Relaxed structures: P3121 BeF2(10-10) on P42/mnm ZnSb2O6(101)

2 cells of BeF2(10-10) on 1 of ZnSb2O6(101), with [1-210] along [010]; the film is strained by +2.1% and +1.2% in the plane and −0.6% along its normal. The learned potential PET-MAD placed the film on the substrate, for up to three pairs of terminations. DFT then relaxed up to 6 Å on each side of the interface, with the rest of the substrate held and the rest of the film rigid, and the same atoms of each slab alone.

The interface (30 Be, 60 F, 60 O, 20 Sb and 10 Zn atoms), relaxed in r2SCAN+rVV10:
180
Lattice="4.6675 0 0 0 10.4047 0 0 0 56" pbc="T T F"
O 4.125 0.26 7.602
O 1.108 3.724 7.761
Zn 0.16 2.076 8.006
O 3.808 7.934 8.953
O 3.279 2.698 9.171
Sb 2.13 4.41 9.213
O 1.391 6.194 9.218
Sb 4.586 9.723 9.176
O 1.143 0.91 9.35
O 3.724 5.131 10.196
Sb 4.66 6.895 10.424
O 0.959 8.677 10.542
O 3.366 10.377 10.534
Sb 2.384 1.681 10.633
O 1.4 3.418 10.737
O 3.275 7.452 11.796
O 3.745 2.321 11.886
Zn 2.319 9.288 11.94
Zn 4.654 4.18 11.964
O 0.921 5.992 11.986
O 1.42 0.755 12.09
O 3.21 4.779 13.221
O 3.774 9.972 13.245
Sb 0 1.361 13.328
Sb 2.334 6.563 13.328
O 0.93 3.102 13.495
O 1.404 8.304 13.495
O 3.264 2.036 14.56
O 3.737 7.238 14.56
Sb 2.334 3.777 14.726
Sb 0 8.979 14.726
O 0.885 0.365 14.818
O 1.449 5.567 14.818
O 3.737 4.361 16.004
O 3.264 9.564 16.004
Zn 2.334 1.015 16.113
Zn 0 6.217 16.113
O 1.404 2.87 16.222
O 0.93 8.073 16.222
O 3.783 1.665 17.408
O 3.218 6.867 17.408
Sb 0 3.455 17.499
Sb 2.334 8.657 17.499
O 0.93 5.196 17.666
O 1.404 10.398 17.666
O 3.264 4.13 18.731
O 3.737 9.332 18.731
Sb 0 0.668 18.898
Sb 2.334 5.871 18.898
O 0.885 2.458 18.989
O 1.449 7.661 18.989
O 3.264 1.253 20.175
O 3.737 6.455 20.175
Zn 2.334 3.109 20.285
Zn 0 8.311 20.285
O 1.404 4.964 20.394
O 0.93 10.166 20.394
O 3.783 3.759 21.58
O 3.218 8.961 21.58
Sb 2.334 0.346 21.671
Sb 0 5.549 21.671
O 1.404 2.087 21.838
O 0.93 7.29 21.838
O 3.737 1.021 22.903
O 3.264 6.224 22.903
Sb 2.336 7.966 23.049
Sb 4.665 2.76 23.086
O 1.441 9.749 23.147
O 0.878 4.55 23.166
O 3.73 8.57 24.326
O 3.276 3.348 24.406
Zn 2.33 5.17 24.449
Zn 0.009 0.033 24.479
O 1.385 7.02 24.502
O 0.961 1.855 24.564
O 3.288 0.675 25.838
O 3.659 5.944 25.826
Sb 0.04 7.668 25.767
Sb 2.32 2.438 25.921
O 1.067 9.345 25.906
O 1.316 4.163 26.029
O 3.482 8.482 27.081
O 3.606 3.217 27.189
Sb 4.583 4.847 27.233
O 0.947 6.58 27.176
Sb 2.293 10.088 27.267
O 1.413 1.423 27.361
Zn 2.499 7.136 28.071
O 1.491 9.016 28.636
F 3.645 0.393 28.683
F 1.073 4.088 28.727
O 3.618 5.696 28.719
F 2.911 2.612 29.77
Be 3.803 1.368 29.915
Be 1.492 3.151 29.94
F 0.563 1.931 30.117
Be 4.024 6.434 30.094
F 3.11 7.761 30.128
Be 1.621 8.419 30.069
F 0.786 7.052 30.199
F 3.413 0.575 31.195
F 1.534 4.106 31.167
F 3.63 5.628 31.347
F 1.475 9.341 31.265
Be 2.63 4.701 32.092
Be 2.606 10.012 32.089
F 3.547 8.911 32.644
F 3.49 3.547 32.675
F 1.916 0.362 33.238
F 1.907 5.496 33.215
F 0.916 2.602 33.803
F 0.87 7.758 33.75
Be 4.141 3.125 34.007
Be 4.125 8.361 33.963
Be 1.849 1.466 34.313
Be 1.815 6.634 34.267
F 3.216 7.234 34.515
F 3.266 2.002 34.614
F 4.156 4.338 34.966
F 4.156 9.541 34.966
F 1.277 0.863 35.606
F 1.277 6.066 35.606
Be 0.379 4.898 36.098
Be 0.379 10.1 36.098
F 1.272 3.726 36.592
F 1.272 8.929 36.592
F 4.16 0.263 37.23
F 4.16 5.465 37.23
F 3.234 2.578 37.724
F 3.234 7.78 37.724
Be 1.814 3.16 37.924
Be 1.814 8.363 37.924
Be 4.15 1.436 38.248
Be 4.15 6.639 38.248
F 0.9 2.019 38.45
F 0.9 7.221 38.45
F 1.822 4.338 38.937
F 1.822 9.541 38.937
F 3.611 0.863 39.577
F 3.611 6.066 39.577
Be 2.713 4.898 40.069
Be 2.713 10.1 40.069
F 3.605 3.726 40.562
F 3.605 8.929 40.562
F 1.827 0.263 41.2
F 1.827 5.465 41.2
F 0.9 2.578 41.695
F 0.9 7.78 41.695
Be 4.147 3.16 41.894
Be 4.147 8.363 41.894
Be 1.816 1.436 42.218
Be 1.816 6.639 42.218
F 3.234 2.019 42.421
F 3.234 7.221 42.421
F 4.156 4.338 42.907
F 4.156 9.541 42.907
F 1.271 0.866 43.549
F 1.271 6.068 43.549
Be 0.39 4.889 44.037
Be 0.39 10.091 44.037
F 1.292 3.731 44.533
F 1.292 8.934 44.533
F 4.173 0.21 45.195
F 4.173 5.413 45.195
F 3.229 2.519 45.583
F 3.229 7.721 45.583
Be 1.821 3.104 45.841
Be 1.821 8.306 45.841
Be 4.147 1.431 46.176
Be 4.147 6.633 46.176
F 0.896 1.987 46.346
F 0.896 7.189 46.346
F 1.947 4.24 46.902
F 1.947 9.442 46.902
F 3.585 0.844 47.5
F 3.585 6.046 47.5
Be 3.18 4.606 47.708
Be 3.18 9.809 47.708
F 3.95 3.643 48.383
F 3.95 8.845 48.383

The strained slab of P3121 BeF2(10-10) alone (30 Be and 60 F atoms), relaxed in r2SCAN+rVV10:
90
Lattice="4.6675 0 0 0 10.4047 0 0 0 33.6" pbc="T T F"
F 3.311 0.579 7.059
F 2.033 2.799 7.537
F 0.114 4.87 7.52
F 3.212 7.187 7.719
Be 3.124 1.673 7.971
Be 0.84 3.527 8.159
Be 4.258 6.077 8.3
F 4.373 2.562 8.385
Be 2.052 7.816 8.434
F 0.849 6.963 8.625
F 1.951 9.102 9.149
F 2.793 1.058 9.456
F 1.416 4.155 9.484
F 3.484 5.703 9.585
Be 2.587 10.159 10.184
Be 2.549 4.692 10.354
F 3.752 9.246 10.745
F 3.477 3.604 10.89
F 1.756 0.155 11.456
F 1.851 5.476 11.484
F 0.773 7.726 11.864
F 0.866 2.527 11.962
Be 4.107 8.483 12.057
Be 4.112 3.103 12.195
Be 1.79 1.372 12.447
Be 1.748 6.668 12.454
F 3.106 7.388 12.526
F 3.214 1.938 12.697
F 4.166 4.333 13.172
F 4.166 9.535 13.172
F 1.287 0.858 13.812
F 1.287 6.06 13.812
Be 0.39 4.892 14.304
Be 0.39 10.095 14.304
F 1.282 3.721 14.797
F 1.282 8.923 14.797
F 4.171 0.257 15.436
F 4.171 5.459 15.436
F 3.244 2.573 15.93
F 3.244 7.775 15.93
Be 1.824 3.155 16.13
Be 1.824 8.357 16.13
Be 4.16 1.431 16.454
Be 4.16 6.633 16.454
F 0.91 2.013 16.656
F 0.91 7.216 16.656
F 1.833 4.333 17.143
F 1.833 9.535 17.143
F 3.621 0.858 17.783
F 3.621 6.06 17.783
Be 2.723 4.892 18.275
Be 2.723 10.095 18.275
F 3.616 3.721 18.768
F 3.616 8.923 18.768
F 1.837 0.257 19.406
F 1.837 5.459 19.406
F 0.91 2.573 19.901
F 0.91 7.775 19.901
Be 4.158 3.155 20.1
Be 4.158 8.357 20.1
Be 1.826 1.431 20.424
Be 1.826 6.633 20.424
F 3.244 2.013 20.627
F 3.244 7.216 20.627
F 4.166 4.333 21.113
F 4.166 9.535 21.113
F 1.281 0.861 21.755
F 1.281 6.063 21.755
Be 0.4 4.883 22.243
Be 0.4 10.086 22.243
F 1.302 3.726 22.739
F 1.302 8.928 22.739
F 4.183 0.205 23.401
F 4.183 5.407 23.401
F 3.239 2.514 23.789
F 3.239 7.716 23.789
Be 1.831 3.098 24.047
Be 1.831 8.3 24.047
Be 4.157 1.425 24.382
Be 4.157 6.628 24.382
F 0.906 1.982 24.552
F 0.906 7.184 24.552
F 1.958 4.234 25.108
F 1.958 9.437 25.108
F 3.595 0.838 25.706
F 3.595 6.04 25.706
Be 3.19 4.601 25.914
Be 3.19 9.803 25.914
F 3.96 3.637 26.59
F 3.96 8.84 26.59

The interface (30 Be, 60 F, 60 O, 20 Sb and 10 Zn atoms), relaxed in r2SCAN+rVV10:
180
Lattice="4.6675 0 0 0 10.4047 0 0 0 56" pbc="T T F"
O 4.125 0.26 7.555
O 1.108 3.724 7.715
Zn 0.16 2.076 7.959
O 3.808 7.934 8.906
O 3.279 2.698 9.125
Sb 4.586 9.723 9.13
Sb 2.13 4.41 9.166
O 1.391 6.194 9.172
O 1.143 0.91 9.303
O 3.724 5.131 10.149
Sb 4.66 6.895 10.378
O 0.959 8.677 10.496
O 3.366 10.377 10.487
Sb 2.384 1.681 10.587
O 1.4 3.418 10.69
O 3.275 7.452 11.749
O 3.745 2.321 11.839
Zn 4.654 4.18 11.918
O 0.921 5.992 11.94
Zn 2.319 9.288 11.894
O 1.42 0.755 12.043
O 3.21 4.779 13.175
O 3.774 9.972 13.198
Sb 0 1.361 13.281
Sb 2.334 6.563 13.281
O 0.93 3.102 13.448
O 1.404 8.304 13.448
O 3.264 2.036 14.513
O 3.737 7.238 14.513
Sb 2.334 3.777 14.68
Sb 0 8.979 14.68
O 0.885 0.365 14.771
O 1.449 5.567 14.771
O 3.737 4.361 15.957
O 3.264 9.564 15.957
Zn 2.334 1.015 16.066
Zn 0 6.217 16.066
O 1.404 2.87 16.176
O 0.93 8.073 16.176
O 3.783 1.665 17.362
O 3.218 6.867 17.362
Sb 0 3.455 17.453
Sb 2.334 8.657 17.453
O 0.93 5.196 17.62
O 1.404 10.398 17.62
O 3.264 4.13 18.685
O 3.737 9.332 18.685
Sb 0 0.668 18.852
O 0.885 2.458 18.943
Sb 2.334 5.871 18.852
O 1.449 7.661 18.943
O 3.264 1.253 20.129
O 3.737 6.455 20.129
Zn 2.334 3.109 20.238
Zn 0 8.311 20.238
O 1.404 4.964 20.347
O 0.93 10.166 20.347
O 3.783 3.759 21.533
O 3.218 8.961 21.533
Sb 2.334 0.346 21.625
Sb 0 5.549 21.625
O 1.404 2.087 21.791
O 0.93 7.29 21.791
O 3.737 1.021 22.856
O 3.264 6.224 22.856
Sb 2.341 7.958 23.002
Sb 4.665 2.765 23.057
O 0.88 4.55 23.118
O 1.447 9.746 23.099
O 3.724 8.555 24.288
Zn 4.665 0.018 24.376
O 3.269 3.356 24.377
Zn 2.304 5.167 24.418
O 0.972 1.867 24.533
O 1.391 7.009 24.456
O 3.668 5.899 25.72
Sb 0.033 7.595 25.723
O 3.343 0.742 25.766
O 1.038 9.32 25.797
Sb 2.3 2.518 25.92
O 1.266 4.205 26.032
O 3.515 8.509 26.984
Sb 2.295 10.064 27.018
O 3.581 3.259 27.221
O 1.452 1.389 27.315
Sb 4.508 4.94 27.268
O 0.823 6.678 27.291
F 1.038 4.236 28.732
O 3.296 5.691 28.692
O 2.005 9.266 28.705
Zn 3.25 7.629 28.755
Be 2.165 4.994 29.604
F 4.559 8.567 29.898
Be 1.137 9.455 29.993
F 0.77 0.529 30.262
F 1.244 6.064 30.376
F 2.668 3.985 30.679
F 2.139 8.927 31.092
F 3.518 1.706 31.393
Be 0.281 1.16 31.575
F 3.628 6.846 31.55
Be 0.421 6.278 31.71
Be 2.617 2.895 31.805
F 1.19 2.336 32.004
Be 2.594 7.898 32.136
F 0.296 4.956 32.496
F 0.306 0.005 32.623
F 1.284 7.21 32.583
F 3.109 3.465 33.175
F 3.23 8.633 33.311
Be 4.088 4.545 33.711
Be 4.112 9.82 33.754
F 3.212 0.579 34.233
F 3.268 5.766 34.23
F 0.332 4.029 34.865
F 0.332 9.231 34.865
F 1.258 1.713 35.359
F 1.258 6.915 35.359
Be 2.679 1.131 35.559
Be 2.679 6.333 35.559
Be 0.343 2.855 35.883
Be 0.343 8.057 35.883
F 3.592 2.272 36.086
F 3.592 7.474 36.086
F 2.67 5.155 36.572
F 2.67 10.357 36.572
F 0.882 3.428 37.212
F 0.882 8.63 37.212
Be 1.779 4.596 37.704
Be 1.779 9.798 37.704
F 0.887 0.565 38.198
F 0.887 5.767 38.198
F 2.666 4.029 38.836
F 2.666 9.231 38.836
F 3.592 1.713 39.33
F 3.592 6.915 39.33
Be 0.345 1.131 39.53
Be 0.345 6.333 39.53
Be 2.676 2.855 39.854
Be 2.676 8.057 39.854
F 1.258 2.272 40.056
F 1.258 7.474 40.056
F 0.336 5.155 40.543
F 0.336 10.357 40.543
F 3.216 3.428 41.183
F 3.216 8.63 41.183
Be 4.113 4.596 41.675
Be 4.113 9.798 41.675
F 3.221 0.565 42.168
F 3.221 5.767 42.168
F 0.332 4.029 42.806
F 0.332 9.231 42.806
F 1.258 1.713 43.301
F 1.258 6.915 43.301
Be 2.679 1.119 43.504
Be 2.679 6.321 43.504
Be 0.34 2.856 43.824
Be 0.34 8.058 43.824
F 3.595 2.256 44.04
F 3.595 7.459 44.04
F 2.67 5.133 44.507
F 2.67 10.335 44.507
F 0.845 3.463 45.154
F 0.845 8.665 45.154
Be 1.756 4.617 45.648
Be 1.756 9.819 45.648
F 1.001 0.632 46.173
F 1.001 5.835 46.173
F 2.643 3.973 46.767
F 2.643 9.176 46.767
F 3.846 1.832 47.374
F 3.846 7.034 47.374
Be 2.668 2.693 47.522
Be 2.668 7.895 47.522
Be 0.474 0.947 47.647
Be 0.474 6.149 47.647
F 1.492 2.086 48.175
F 1.492 7.288 48.175
F 0.307 4.952 48.425
F 0.307 10.154 48.425

The strained slab of P3121 BeF2(10-10) alone (30 Be and 60 F atoms), relaxed in r2SCAN+rVV10:
90
Lattice="4.6675 0 0 0 10.4047 0 0 0 33.6" pbc="T T F"
F 0.474 3.324 7.39
F 0.471 8.526 7.394
Be 1.283 4.305 7.985
Be 1.282 9.507 7.987
F 0.904 0.554 8.165
F 0.904 5.756 8.164
F 2.528 3.949 8.779
F 2.527 9.15 8.78
F 3.567 1.674 9.329
F 3.568 6.875 9.329
Be 0.327 1.134 9.481
Be 0.328 6.335 9.48
Be 2.653 2.804 9.829
Be 2.653 8.005 9.829
F 1.239 2.225 10.087
F 1.239 7.426 10.087
F 0.304 5.101 10.458
F 0.305 10.304 10.457
F 3.191 3.421 11.141
F 3.192 8.623 11.141
Be 4.097 4.581 11.623
Be 4.098 9.784 11.623
F 3.225 0.566 12.119
F 3.225 5.768 12.119
F 0.327 4.028 12.755
F 0.327 9.23 12.755
F 1.254 1.712 13.25
F 1.254 6.914 13.25
Be 2.674 1.13 13.449
Be 2.674 6.332 13.449
Be 0.338 2.854 13.773
Be 0.338 8.056 13.773
F 3.588 2.271 13.976
F 3.588 7.473 13.976
F 2.666 5.154 14.462
F 2.666 10.356 14.462
F 0.877 3.427 15.102
F 0.877 8.629 15.102
Be 1.775 4.595 15.594
Be 1.775 9.797 15.594
F 0.882 0.564 16.088
F 0.882 5.766 16.088
F 2.661 4.028 16.726
F 2.661 9.23 16.726
F 3.587 1.712 17.22
F 3.587 6.914 17.22
Be 0.34 1.13 17.42
Be 0.34 6.332 17.42
Be 2.672 2.854 17.744
Be 2.672 8.056 17.744
F 1.254 2.271 17.946
F 1.254 7.473 17.946
F 0.332 5.154 18.433
F 0.332 10.356 18.433
F 3.211 3.427 19.073
F 3.211 8.629 19.073
Be 4.108 4.595 19.565
Be 4.108 9.797 19.565
F 3.216 0.564 20.058
F 3.216 5.766 20.058
F 0.327 4.028 20.697
F 0.327 9.23 20.697
F 1.254 1.712 21.191
F 1.254 6.914 21.191
Be 2.674 1.118 21.395
Be 2.674 6.32 21.395
Be 0.335 2.855 21.714
Be 0.335 8.057 21.714
F 3.59 2.256 21.93
F 3.59 7.458 21.93
F 2.666 5.132 22.397
F 2.666 10.334 22.397
F 0.84 3.462 23.044
F 0.84 8.665 23.044
Be 1.751 4.616 23.538
Be 1.751 9.818 23.538
F 0.997 0.631 24.064
F 0.997 5.834 24.064
F 2.638 3.972 24.657
F 2.638 9.175 24.657
F 3.842 1.831 25.264
F 3.842 7.033 25.264
Be 2.664 2.692 25.412
Be 2.664 7.894 25.412
Be 0.469 0.946 25.538
Be 0.469 6.148 25.538
F 1.488 2.085 26.065
F 1.488 7.287 26.065
F 0.302 4.951 26.315
F 0.302 10.153 26.315
